Relaxed crystal structures

ThONH (P21/m), relaxed in r2SCAN:
{"group": "P2_1/m", "cell": {"a": 4.37, "b": 3.912, "c": 6.224, "beta": 106.7}, "sites": [["Th", "2e", 0.167, 0.25, 0.2814], ["O", "2e", 0.7436, 0.25, 0.4557], ["N", "2e", 0.751, 0.25, 0.9321], ["H", "2e", 0.5119, 0.25, 0.9177]]}

Ag2(NO3)Br (Pnma), relaxed in r2SCAN:
{"group": "Pnma", "cell": {"a": 6.734, "b": 5.081, "c": 12.997}, "sites": [["Ag", "4c", 0.1402, 0.25, 0.2485], ["Ag", "4c", 0.2598, 0.25, 0.9734], ["N", "4c", 0.1451, 0.25, 0.6489], ["Br", "4c", 0.3887, 0.25, 0.4105], ["O", "4c", 0.2881, 0.25, 0.71], ["O", "8d", 0.0712, 0.0364, 0.6179]]}
